Relaxed surfaces of NiFeMn3Bi2 (Ima2)

Miller indices refer to the conventional cell with roughly a = 4.8 Å, b = 10.3 Å, c = 10.4 Å. A slab's termination, or an adsorbate's site, needn't be the most stable one. Unless it was free, the lattice is the bulk crystal's, which may come from another functional.

A (011) slab (8 Bi, 4 Fe, 12 Mn and 4 Ni atoms, net moment 61.1 μB), relaxed in r2SCAN with the first 12 atoms held:
28
Lattice="4.7886 0 0 2.3943 7.3913 0 0 0 29.2232" pbc="T T F"
Mn 3.591 5.198 11.633
Mn 3.591 1.885 11.696
Bi 1.197 3.606 12.46
Mn 1.197 0.691 12.914
Mn 5.986 6.474 12.931
Bi 3.591 1.49 14.62
Bi 3.591 5.662 14.603
Mn 1.197 0.696 16.228
Fe 5.986 6.494 16.386
Bi 1.197 3.675 16.631
Fe 3.591 5.475 17.427
Mn 3.591 2.019 17.477
Bi 1.197 0.803 7.237
Mn 3.591 0.521 8.824
Bi 3.591 3.576 9.094
Fe 3.591 6.342 9.148
Mn 1.197 1.895 9.979
Fe 5.986 5.291 10.053
Ni 2.392 7.277 10.94
Ni 4.791 7.277 10.94
Ni 0.005 0.012 18.291
Ni 2.389 0.012 18.291
Mn 1.197 2.05 19.042
Mn 5.986 5.321 19.11
Bi 3.591 3.697 20
Mn 3.591 0.857 20.211
Mn 3.591 6.604 20.352
Bi 5.986 6.165 21.956

A (100) slab (20 Bi, 10 Fe, 30 Mn and 10 Ni atoms, net moment 155.2 μB), relaxed in r2SCAN:
70
Lattice="10.3454 0 0 0 10.5592 0 0 0 26.4315" pbc="T T F"
Ni 10.229 0.28 7.294
Bi 6.978 1.762 8.069
Bi 8.558 7.04 8.138
Bi 1.617 3.557 8.199
Bi 3.551 8.828 8.213
Mn 0.681 8.619 8.298
Mn 2.001 0.773 8.506
Mn 4.435 3.167 8.45
Mn 7.274 4.525 8.517
Mn 8.291 9.834 8.46
Mn 3.149 6.064 8.559
Fe 9.651 2.038 8.848
Fe 5.881 7.335 8.894
Ni 5.173 5.191 9.545
Ni 0.002 10.499 9.646
Bi 3.761 1.388 10.822
Mn 6.094 3.26 10.794
Mn 3.189 4.292 10.795
Bi 1.416 6.689 10.817
Mn 9.432 8.524 10.779
Mn 1.993 9.554 10.784
Mn 8.397 1.005 10.868
Fe 0.818 1.951 10.908
Bi 9.022 3.908 10.888
Mn 7.113 6.291 10.854
Fe 4.372 7.222 10.903
Bi 6.518 9.201 10.893
Ni 5.158 5.213 11.996
Ni 0.023 10.482 12.012
Mn 2.011 0.863 13.216
Bi 6.751 1.558 13.216
Fe 9.695 1.965 13.216
Mn 4.38 3.215 13.216
Bi 1.496 3.752 13.216
Mn 7.169 4.45 13.216
Mn 3.166 6.145 13.216
Bi 8.775 6.828 13.216
Fe 5.833 7.254 13.216
Mn 0.804 8.487 13.216
Bi 3.686 9.028 13.216
Mn 8.359 9.705 13.216
Ni 5.158 5.213 14.436
Ni 0.023 10.482 14.419
Fe 0.818 1.951 15.524
Bi 9.022 3.908 15.543
Fe 4.372 7.222 15.528
Bi 6.518 9.201 15.538
Mn 8.397 1.005 15.564
Bi 3.761 1.388 15.61
Mn 6.094 3.26 15.637
Mn 3.189 4.292 15.636
Mn 7.113 6.291 15.578
Bi 1.416 6.689 15.615
Mn 1.993 9.554 15.648
Mn 9.432 8.524 15.653
Ni 0.002 10.499 16.786
Ni 5.173 5.191 16.887
Fe 5.881 7.335 17.538
Fe 9.651 2.038 17.583
Mn 2.001 0.773 17.925
Mn 7.274 4.525 17.914
Mn 3.149 6.064 17.873
Mn 4.435 3.167 17.981
Mn 8.291 9.834 17.971
Mn 0.681 8.619 18.134
Bi 1.617 3.557 18.233
Bi 3.551 8.828 18.218
Bi 8.558 7.04 18.293
Bi 6.978 1.762 18.363
Ni 10.229 0.28 19.137

A (112) slab (16 Bi, 8 Fe, 24 Mn and 8 Ni atoms, net moment 124.1 μB), relaxed in r2SCAN with the first 22 atoms held:
56
Lattice="7.7694 0 0 2.3574 10.0334 0 0 0 28.3989" pbc="T T F"
Ni 9.359 8.476 11.737
Mn 7.083 7.557 11.873
Mn 1.98 6.063 12.072
Mn 5.479 0.246 12.459
Mn 3.931 8.294 12.583
Mn 7.476 2.431 12.991
Fe 2.192 1.003 13.209
Ni 10.096 10.017 13.414
Bi 7.459 5.321 13.762
Bi 4.642 2.754 13.94
Mn 8.956 7.951 14.104
Fe 1.96 3.523 14.414
Bi 6.183 8.894 14.458
Bi 3.49 6.203 14.697
Ni 0.708 1.524 15.092
Mn 6.201 0.605 15.229
Mn 3.456 9.145 15.428
Mn 6.955 3.327 15.814
Mn 3.05 1.342 15.938
Mn 8.952 5.512 16.347
Fe 3.668 4.084 16.565
Ni 1.445 3.065 16.77
Bi 4.159 6.457 7.355
Fe 9.431 7.429 8.009
Bi 0.281 0.05 8.055
Ni 7.927 5.279 8.387
Mn 5.615 4.394 8.584
Mn 8.201 2.871 8.758
Mn 6.345 7.138 9.107
Mn 2.447 5.157 9.236
Mn 8.281 9.39 9.737
Fe 3.154 7.951 9.891
Ni 8.595 6.94 10.057
Bi 5.905 2.209 10.396
Bi 5.497 9.675 10.443
Mn 7.496 4.849 10.719
Fe 0.459 0.424 11.028
Bi 4.694 5.796 11.157
Bi 2.057 3.065 11.256
Bi 6.145 5.791 17.115
Bi 8.893 8.426 17.164
Mn 0.337 1.005 17.498
Fe 3.428 6.551 17.673
Bi 5.309 1.921 17.899
Bi 5.107 9.332 18.029
Ni 2.198 4.625 18.488
Mn 7.619 3.677 18.61
Mn 2.576 2.222 18.764
Mn 4.588 4.404 19.193
Mn 8.479 6.46 19.234
Fe 5.188 6.97 19.439
Mn 2.822 8.645 19.529
Ni 2.997 6.281 20.043
Bi 0.488 1.414 20.461
Mn 1.583 4.144 20.746
Bi 6.648 5.249 21.047

A (011) slab (8 Bi, 4 Fe, 12 Mn and 4 Ni atoms, net moment 61.3 μB), relaxed in r2SCAN with the first 10 atoms held:
28
Lattice="4.7886 0 0 2.3943 7.3913 0 0 0 27.6316" pbc="T T F"
Bi 3.591 3.758 10.852
Mn 3.591 0.843 11.306
Mn 3.591 6.625 11.323
Bi 1.197 1.641 13.012
Bi 5.986 5.813 12.996
Mn 3.591 0.848 14.62
Fe 3.591 6.646 14.778
Bi 3.591 3.827 15.023
Fe 5.986 5.626 15.819
Mn 1.197 2.171 15.869
Mn 1.197 0.627 7.294
Bi 1.197 3.667 7.4
Fe 5.986 6.494 7.585
Mn 3.591 2.016 8.369
Fe 3.591 5.454 8.369
Ni 2.396 0.05 9.342
Ni 4.786 0.05 9.342
Mn 1.197 2.099 10.043
Mn 5.986 5.282 9.964
Ni 2.393 0.178 16.653
Ni 4.79 0.178 16.653
Mn 3.591 5.498 17.448
Mn 3.591 2.161 17.538
Bi 5.986 3.87 18.371
Mn 1.197 0.98 18.642
Mn 5.986 6.728 18.619
Bi 3.591 6.167 20.349
Bi 3.591 1.48 20.402

A (121) slab (16 Bi, 8 Fe, 24 Mn and 8 Ni atoms, net moment 124.1 μB), relaxed in r2SCAN with the first 22 atoms held:
56
Lattice="7.7694 0 0 -2.0697 10.0966 0 0 0 27.308" pbc="T T F"
Bi -0.2 6.938 11.205
Bi 2.428 4.319 11.367
Mn -1.709 9.544 11.549
Mn 5.262 5.24 11.764
Bi 3.088 0.394 11.875
Bi 3.769 7.802 12.157
Ni 6.263 3.075 12.503
Mn 0.836 2.217 12.62
Mn 5.861 0.673 12.842
Fe -0.021 4.911 13.171
Mn 3.988 2.866 13.41
Fe 6.04 7.01 13.898
Mn 3.266 5.6 13.984
Ni 5.526 4.627 14.171
Bi -1.675 10.042 14.539
Bi 0.952 7.423 14.701
Mn 6.654 2.551 14.883
Mn 3.787 8.344 15.098
Bi 1.612 3.498 15.209
Bi 4.363 0.809 15.491
Ni 4.788 6.179 15.838
Mn -0.64 5.321 15.954
Mn 4.688 9.633 7.129
Bi 4.106 0.909 7.603
Fe 1.288 1.058 7.624
Ni -0.871 8.631 7.564
Bi 1.156 3.762 7.895
Bi 2.506 7.835 7.938
Mn 0.001 6.318 8.373
Mn 6.647 2.129 8.491
Bi 5.308 4.742 8.769
Ni -1.995 10.049 9.217
Mn 5.366 7.647 9.281
Mn 0.385 9.261 9.419
Fe 1.424 1.927 10.042
Mn 3.424 9.814 9.989
Mn 4.73 2.511 10.607
Fe -0.266 3.906 10.576
Ni 6.965 1.482 10.846
Mn 4.384 3.791 16.214
Fe -1.47 8.013 16.51
Mn 2.498 5.894 16.803
Fe 4.585 10.066 17.088
Mn 1.715 8.657 17.287
Ni 4.019 7.745 17.501
Bi 6.714 3.118 17.909
Bi 1.573 0.431 18.148
Mn 5.228 5.72 18.173
Mn 4.351 1.382 18.401
Bi 0.141 6.544 18.779
Bi 3.18 3.992 18.991
Ni 3.24 9.364 19.117
Mn 5.644 8.432 19.207
Fe 6.867 0.872 19.355
Mn 2.946 6.934 19.497
Mn 1.075 9.068 20.027

A (100) slab (20 Bi, 10 Fe, 30 Mn and 10 Ni atoms, net moment 155.3 μB), relaxed in r2SCAN with the first 28 atoms held:
70
Lattice="10.3454 0 0 0 10.5592 0 0 0 25.2344" pbc="T T F"
Mn 1.957 0.942 10.821
Bi 6.685 1.5 10.821
Fe 9.617 1.97 10.821
Mn 4.32 3.265 10.821
Bi 1.419 3.811 10.821
Mn 7.163 4.403 10.821
Mn 3.216 6.222 10.821
Bi 8.833 6.78 10.821
Fe 5.901 7.249 10.821
Mn 0.853 8.544 10.821
Bi 3.753 9.091 10.821
Mn 8.355 9.682 10.821
Ni 5.173 5.235 12.019
Ni 0 10.515 12.019
Mn 8.389 0.942 13.216
Bi 3.661 1.5 13.216
Fe 0.729 1.97 13.216
Mn 6.025 3.265 13.216
Bi 8.926 3.811 13.216
Mn 3.182 4.403 13.216
Mn 7.129 6.222 13.216
Bi 1.512 6.78 13.216
Fe 4.444 7.249 13.216
Mn 9.493 8.544 13.216
Bi 6.592 9.091 13.216
Mn 1.991 9.682 13.216
Ni 5.173 5.235 14.413
Ni 0 10.515 14.413
Ni 0.099 0.198 7.26
Ni 5.074 5.478 7.26
Bi 3.447 1.68 8.132
Bi 1.726 6.96 8.132
Bi 8.763 3.585 8.249
Bi 6.755 8.865 8.249
Mn 5.904 3.306 8.325
Mn 9.614 8.586 8.325
Mn 3.138 4.478 8.424
Mn 2.035 9.758 8.424
Mn 8.361 0.797 8.466
Mn 7.158 6.077 8.466
Fe 0.745 1.985 8.763
Fe 4.428 7.265 8.763
Ni 5.173 5.206 9.62
Ni -0.001 10.486 9.62
Fe 9.562 1.963 15.527
Bi 1.345 3.924 15.514
Fe 5.956 7.243 15.527
Bi 3.828 9.203 15.514
Mn 1.958 1.017 15.574
Bi 6.599 1.425 15.565
Mn 4.263 3.262 15.631
Mn 7.163 4.323 15.628
Mn 3.215 6.297 15.574
Bi 8.919 6.704 15.565
Mn 0.91 8.542 15.631
Mn 8.355 9.603 15.628
Ni 5.169 5.209 16.872
Ni 0.003 10.489 16.872
Fe 0.719 2.065 17.537
Fe 4.454 7.345 17.537
Mn 8.325 0.806 17.859
Mn 3.076 4.542 17.905
Mn 7.194 6.086 17.859
Mn 2.097 9.821 17.905
Mn 5.914 3.187 17.969
Mn 9.604 8.466 17.969
Bi 8.733 3.578 18.222
Bi 6.785 8.857 18.222
Bi 3.388 1.774 18.337
Bi 1.785 7.054 18.337

A (103) slab (16 Bi, 8 Fe, 24 Mn and 8 Ni atoms, net moment 123 μB), relaxed in r2SCAN with the first 24 atoms held:
56
Lattice="10.3066 0 0 -5.1144 8.9481 0 0 0 26.2483" pbc="T T F"
Mn 5.477 6.482 11.008
Mn 2.893 8.02 10.96
Ni -5.092 8.935 11.046
Bi 3.47 2.326 11.484
Fe 6.429 1.408 11.55
Bi 0.083 7.68 11.928
Mn -2.82 8.603 11.925
Mn 0.614 1.945 12.426
Mn 8.303 3.425 12.378
Ni 8.661 0.955 12.464
Bi 3.226 5.749 12.902
Fe 5.492 3.636 12.968
Bi -3.103 6.033 13.346
Mn 4.962 8.096 13.343
Mn 4.67 1.008 13.796
Mn 2.139 8.418 13.844
Ni 6.992 1.923 13.882
Bi 0.133 4.262 14.32
Fe 3.092 3.344 14.386
Bi 1.86 0.669 14.764
Mn 9.264 1.591 14.761
Mn 4.966 5.361 15.214
Ni 5.323 2.891 15.3
Mn 7.583 3.882 15.262
Bi -0.301 1.935 7.371
Fe -3.632 8.714 7.566
Mn -1.459 4.49 8.164
Mn 6.22 6.171 8.195
Ni -1.741 6.911 8.173
Bi 6.75 0.375 8.685
Fe 4.592 8.532 8.795
Bi 3.453 5.973 8.89
Mn 0.615 6.609 9.036
Mn -1.112 8.921 9.571
Mn 1.358 1.534 9.658
Ni -3.362 7.999 9.676
Bi 6.545 3.829 10.003
Fe 8.794 1.735 10.153
Bi 0.236 4.081 10.499
Mn -1.957 6.163 10.452
Bi -0.128 7.723 15.68
Fe 2.15 5.565 15.783
Mn 6.777 1.097 16.221
Bi 3.9 7.991 16.252
Mn 3.937 1.37 16.621
Mn 1.281 2.906 16.574
Ni 3.59 3.808 16.725
Fe -0.204 5.214 16.907
Bi -3.229 5.972 17.299
Bi -1.378 2.691 17.611
Mn 5.959 3.418 17.608
Mn 1.563 7.34 17.921
Mn 4.174 5.741 18.035
Ni 1.871 4.905 18.063
Mn 3.385 2.984 18.929
Bi 5.468 0.908 18.973

A (130) slab (16 Bi, 8 Fe, 24 Mn and 8 Ni atoms, net moment 122.5 μB), relaxed in r2SCAN with the first 24 atoms held:
56
Lattice="10.3066 0 0 4.8975 9.0686 0 0 0 26.0895" pbc="T T F"
Fe 5.197 5.393 10.867
Ni 5.029 2.948 10.975
Fe 2.797 3.962 11.084
Bi 8.535 0.69 11.503
Mn 1.038 1.716 11.486
Mn 7.289 3.326 11.891
Bi 10.145 4.341 11.922
Mn 5.632 1.013 12.367
Ni 3.36 1.952 12.375
Mn 8.005 8.576 12.382
Bi 13.238 6.186 12.827
Mn 5.182 8.217 12.858
Bi 6.909 5.868 13.246
Mn 4.671 3.883 13.263
Fe 1.86 3.403 13.665
Ni 1.692 0.957 13.774
Fe 9.766 1.971 13.882
Bi 10.095 7.768 14.301
Mn 12.905 8.794 14.285
Mn 3.951 1.336 14.689
Bi 6.807 2.351 14.721
Mn 4.667 6.585 15.181
Mn 7.192 8.091 15.165
Ni 4.92 9.03 15.173
Bi 4.885 0.947 7.34
Mn 6.82 3.332 7.337
Ni 8.347 5.195 8.282
Fe 5.994 5.775 8.52
Fe 8.512 7.57 8.505
Bi 1.51 2.713 8.699
Mn 4.329 3.478 8.666
Bi 13.53 6.044 8.946
Mn 10.687 5.402 9.068
Mn 9.054 3.114 9.52
Mn 6.464 1.47 9.629
Ni 6.759 3.895 9.609
Mn 3.604 1.107 10.032
Bi 6.167 8.191 9.969
Mn 8.029 5.921 10.522
Bi 10.348 7.885 10.515
Bi 9.902 4.138 15.624
Mn 12.108 6.2 15.659
Mn 1.415 1.876 16.093
Bi 3.587 3.916 16.095
Fe 8.876 1.458 16.335
Ni 13.516 8.083 16.528
Fe 11.296 9.052 16.573
Mn 9.424 6.764 17.054
Bi 6.627 5.996 17.327
Bi 3.634 0.392 17.478
Mn 5.5 8.569 17.5
Ni 11.703 7.068 17.832
Mn 3.708 6.223 17.939
Mn 11.465 4.64 18.007
Mn 8.15 0.102 18.597
Bi 10.293 2.042 18.735

A (123) slab (20 Bi, 10 Fe, 30 Mn and 10 Ni atoms, net moment 154.5 μB), relaxed in r2SCAN with the first 36 atoms held:
70
Lattice="7.7694 0 0 3.8331 13.5372 0 0 0 28.5714" pbc="T T F"
Bi 5.983 1.431 11.394
Mn 7.837 9.729 11.39
Mn 7.083 6.946 11.498
Fe 4.55 10.648 11.929
Mn 3.931 7.836 12.002
Bi 2.014 2.517 12.082
Mn 1.98 5.548 12.061
Bi 6.999 12.526 12.204
Ni 10.096 9.711 12.381
Fe 4.317 13.388 12.472
Mn 8.956 7.881 13.561
Ni 10.834 11.62 13.624
Bi 6.183 8.882 13.671
Mn 5.479 0.008 13.877
Mn 7.476 2.257 13.851
Bi 7.459 5.248 13.881
Mn 8.559 10.763 13.984
Fe 2.192 0.928 14.416
Mn 3.456 9.365 14.547
Mn 5.407 11.653 14.489
Bi 3.49 6.334 14.569
Bi 4.642 2.806 14.69
Ni 11.572 13.528 14.867
Fe 1.96 3.668 14.959
Mn 10.432 11.698 16.048
Ni 0.708 1.9 16.111
Bi 7.659 12.699 16.157
Mn 8.952 6.074 16.338
Mn 6.955 3.825 16.364
Bi 8.934 9.065 16.368
Mn 6.201 1.043 16.471
Fe 3.668 4.745 16.903
Mn 3.05 1.932 16.976
Mn 4.931 13.182 17.034
Bi 4.965 10.151 17.056
Bi 6.117 6.623 17.177
Bi 4.072 4.933 7.416
Fe 9.244 5.672 7.785
Ni 7.927 3.869 8.721
Mn 6.429 5.884 8.819
Mn 8.473 8.141 8.941
Mn 5.655 3.111 8.977
Fe 3.135 6.875 9.428
Mn 8.215 1.61 9.627
Mn 2.454 3.94 9.609
Bi 5.61 8.736 9.578
Bi 4.079 12.248 9.622
Ni 8.626 5.876 9.938
Fe 2.961 9.622 10.108
Mn 7.471 4.025 11.07
Ni 9.39 7.818 11.141
Bi 4.723 5.105 11.173
Mn 9.774 12.013 11.454
Ni 1.44 3.856 17.303
Fe 3.432 7.452 17.408
Mn 8.037 1.984 18.491
Ni 2.192 5.775 18.612
Bi 5.312 2.948 18.733
Mn 10.495 9.893 18.7
Bi 10.445 12.789 18.781
Mn 8.431 7.706 18.923
Mn 7.644 4.826 18.985
Fe 5.136 8.271 19.128
Mn 2.62 3.518 19.374
Mn 4.571 5.696 19.43
Bi 2.448 0.67 19.706
Ni 2.943 7.725 19.765
Mn 9.396 5.789 20.919
Bi 6.671 6.885 21.024
Bi 8.43 2.87 21.226

A (132) slab (20 Bi, 10 Fe, 30 Mn and 10 Ni atoms, net moment 154.3 μB), relaxed in r2SCAN with the first 28 atoms held:
70
Lattice="7.7694 0 0 -3.5454 13.6154 0 0 0 27.4126" pbc="T T F"
Mn 0.36 0.05 11.749
Bi 3.088 1.048 11.833
Ni 6.263 3.801 11.786
Fe -0.021 5.744 11.984
Mn 0.836 2.998 12.109
Bi -1.675 11.054 12.054
Fe -1.729 7.959 12.175
Mn 3.266 6.612 12.603
Mn 5.861 1.556 12.702
Mn 3.988 3.821 12.716
Bi 2.294 12.125 12.765
Bi 0.952 8.555 12.853
Ni 5.526 5.714 13.023
Mn 3.787 9.545 13.012
Mn 6.654 3.876 14.221
Bi 1.612 4.874 14.306
Ni 4.788 7.627 14.259
Bi 0.394 1.265 14.526
Fe -1.497 9.571 14.456
Mn -0.64 6.824 14.582
Fe 4.565 11.785 14.648
Mn 1.79 10.438 15.076
Bi 4.363 2.336 15.238
Mn 4.385 5.382 15.175
Mn 2.512 7.647 15.188
Bi -0.523 12.381 15.325
Ni 4.05 9.54 15.495
Mn 2.311 13.371 15.484
Fe 1.269 0.373 7.527
Mn 2.918 12.738 7.548
Bi 3.95 1.185 7.843
Ni -2.641 11.666 8.108
Mn 6.864 1.925 8.15
Bi 1.079 11.024 8.827
Ni -3.498 13.554 9.384
Fe 1.462 2.025 9.545
Bi -0.431 7.056 9.503
Mn -1.431 9.747 9.498
Mn -1.09 12.76 9.615
Fe -0.245 4.205 9.851
Mn 4.755 2.77 10.105
Mn 3.815 11.251 10.138
Bi 2.468 4.682 10.227
Bi 3.836 8.361 10.24
Mn 1.917 13.55 10.198
Ni 7.01 1.886 10.571
Mn 5.15 5.726 10.604
Mn 5.16 7.74 16.719
Ni 3.326 11.499 16.672
Bi 0.122 8.704 16.851
Fe -2.912 13.411 16.928
Fe 6.67 1.94 16.987
Bi -1.066 5.153 17.006
Mn -2.116 10.634 17.098
Mn 3.796 0.604 17.529
Mn 2.89 9.222 17.609
Bi 3.003 6.167 17.703
Mn 1.068 11.433 17.731
Bi 1.602 2.617 17.906
Mn 4.378 3.605 17.908
Ni 2.566 13.408 17.941
Fe -0.865 3.328 18.981
Mn 3.794 11.624 19.039
Ni 5.332 1.733 19.137
Mn -0.017 0.849 19.432
Bi -1.275 12.476 19.49
Bi 4.921 9.034 19.563
Mn 3.17 1.641 20.088
Mn 1.522 13.072 20.078
Bi 1.921 9.979 20.259

A (211) slab (20 Bi, 10 Fe, 30 Mn and 10 Ni atoms, net moment 157 μB), relaxed in r2SCAN with the first 26 atoms held:
70
Lattice="7.7694 0 0 -0.2876 14.7798 0 0 0 25.3535" pbc="T T F"
Bi 1.643 11.059 10.624
Mn 2.146 8.201 10.769
Mn 2.018 13.982 10.764
Bi 3.866 1.654 11.285
Bi 3.8 5.825 11.29
Ni -0.114 7.359 11.29
Ni -0.257 14.749 11.29
Fe 5.433 8.244 11.834
Mn 5.17 14.038 11.785
Bi 5.612 11.067 11.91
Fe 6.547 1.893 12.155
Mn 6.527 5.349 12.17
Mn 0.15 9.438 12.647
Mn 0.145 12.752 12.666
Bi 1.049 3.655 12.902
Mn 1.552 0.797 13.047
Mn 1.424 6.578 13.042
Ni 6.918 7.344 13.568
Bi 2.984 9.029 13.563
Bi 2.918 13.201 13.568
Ni 6.774 14.734 13.568
Fe 4.839 0.84 14.112
Mn 4.576 6.634 14.063
Bi 5.018 3.663 14.188
Fe 5.666 9.269 14.433
Mn 5.646 12.724 14.448
Bi 7.304 11.148 7.261
Mn 6.69 14.22 7.406
Mn 0.163 5.398 7.672
Fe 6.839 8.381 7.755
Bi 2.348 3.688 7.907
Fe 0.113 1.964 8.073
Mn 1.655 12.806 8.12
Mn 1.606 9.457 8.188
Mn 3.011 0.972 8.537
Mn 2.905 6.476 8.515
Bi 4.379 8.952 8.811
Bi 4.38 13.406 8.839
Ni 0.691 7.337 8.952
Ni 0.586 14.762 8.989
Bi 6.31 3.752 9.513
Mn 6.018 6.709 9.555
Fe 6.336 0.91 9.655
Mn 7.11 12.735 9.869
Fe 7.098 9.336 9.978
Mn 0.998 2.137 10.414
Mn 1.026 5.327 10.385
Mn 7.362 2.057 14.93
Mn 7.296 5.33 15.002
Bi 0.188 11.026 15.277
Mn 0.713 8.117 15.39
Mn 0.546 13.989 15.361
Ni 6.015 14.7 15.849
Ni 6.168 7.322 15.878
Bi 2.232 5.643 16.023
Fe 3.96 8.241 16.004
Bi 2.387 1.637 16.147
Mn 3.724 13.866 16.211
Fe 5.175 1.894 16.403
Mn 4.95 5.361 16.733
Bi 4.364 11.039 16.674
Mn 6.503 9.312 17.197
Mn 6.486 12.871 17.335
Mn 7.518 0.877 17.703
Bi 6.984 3.64 17.667
Mn 7.359 6.535 17.789
Ni 5.241 0.065 18.03
Ni 4.942 7.47 17.996
Bi 2.091 7.976 18.069
Bi 1.651 13.944 18.126
